Relaxed structures: phosphorene on ZrS3

In the stack, the two sheets are strained by up to about 3% to share a cell.

The stack (P44S54Zr18), relaxed in r2SCAN+rVV10:
116
Lattice="10.8946 0 0 -0.0857 15.3306 0 0 0 25.4476" pbc="T T F"
S 2.433 0.103 6.991
S 10.423 1.121 7
S 8.476 1.805 6.991
S 5.572 2.825 6.998
S 3.625 3.509 6.991
S 0.718 4.529 6.998
S 9.666 5.216 6.991
S 6.765 6.233 6.997
S 4.817 6.915 6.991
S 1.911 7.935 6.997
S -0.037 8.618 6.992
S 7.953 9.64 6.998
S 6.004 10.318 6.991
S 3.103 11.347 6.998
S 1.154 12.026 6.991
S 9.148 13.047 6.999
S 7.199 13.728 6.991
S 4.295 14.75 6.998
Zr 3.999 1.466 8.574
Zr 10.04 3.169 8.572
Zr 5.191 4.872 8.572
Zr 0.338 6.575 8.574
Zr 6.381 8.278 8.573
Zr 1.53 9.982 8.572
Zr 7.573 11.684 8.572
Zr 2.72 13.39 8.572
Zr 8.764 15.092 8.574
S 6.425 0.615 9.467
S 1.572 2.318 9.463
S 7.614 4.02 9.467
S 2.765 5.724 9.465
S 8.806 7.426 9.466
S 3.955 9.13 9.466
S 9.998 10.833 9.463
S 5.144 12.537 9.465
S 0.295 14.24 9.467
S 4.594 3.171 10.45
S 6.976 9.982 10.45
S 8.164 13.387 10.449
S 3.315 15.093 10.45
S 9.444 1.465 10.451
S 10.634 4.872 10.45
S 5.784 6.576 10.45
S 0.931 8.282 10.451
S 2.122 11.686 10.45
Zr 0.975 0.618 11.338
Zr 7.019 2.321 11.345
Zr 2.165 4.024 11.341
Zr 8.208 5.724 11.347
Zr 3.355 7.427 11.347
Zr 9.4 9.128 11.344
Zr 4.547 10.832 11.344
Zr 10.59 12.534 11.341
Zr 5.739 14.241 11.339
S 7.386 0.27 12.925
S 5.442 0.959 12.912
S 2.542 1.98 12.911
S 0.592 2.659 12.915
S 8.584 3.682 12.932
S 6.636 4.364 12.925
S 3.728 5.383 12.927
S 1.78 6.063 12.919
S 9.773 7.087 12.931
S 7.828 7.776 12.917
S 4.925 8.792 12.925
S 2.976 9.471 12.928
S 0.067 10.497 12.934
S 9.013 11.177 12.905
S 6.116 12.194 12.912
S 4.17 12.884 12.919
S 1.265 13.907 12.919
S 10.21 14.581 12.912
P 5.938 0.548 16.373
P 8.048 1.187 16.363
P 2.955 1.941 16.376
P 5.066 2.575 16.36
P 10.868 3.336 16.372
P 2.087 3.967 16.362
P 7.893 4.732 16.371
P 10.005 5.362 16.363
P 4.915 6.126 16.367
P 7.026 6.756 16.37
P 1.934 7.522 16.368
P 4.045 8.15 16.371
P 9.851 8.915 16.362
P 1.07 9.546 16.368
P 6.873 10.309 16.359
P 8.986 10.941 16.376
P 3.892 11.7 16.363
P 6.003 12.336 16.374
P 0.912 13.092 16.367
P 3.024 13.729 16.365
P 8.828 14.487 16.363
P 0.047 15.121 16.367
P 0.49 0.553 18.448
P 8.405 1.948 18.446
P 5.425 3.342 18.442
P 7.535 3.969 18.449
P 2.445 4.733 18.442
P 4.555 5.362 18.446
P 10.36 6.126 18.444
P 1.576 6.755 18.446
P 7.383 7.522 18.447
P 9.493 8.149 18.444
P 4.403 8.915 18.448
P 6.513 9.544 18.441
P 1.424 10.308 18.45
P 3.534 10.937 18.444
P 0.557 12.332 18.448
P 8.472 13.726 18.447
P 3.382 14.488 18.448
P 2.6 1.183 18.455
P 10.516 2.577 18.453
P 9.341 11.703 18.455
P 6.362 13.095 18.453
P 5.493 15.118 18.451
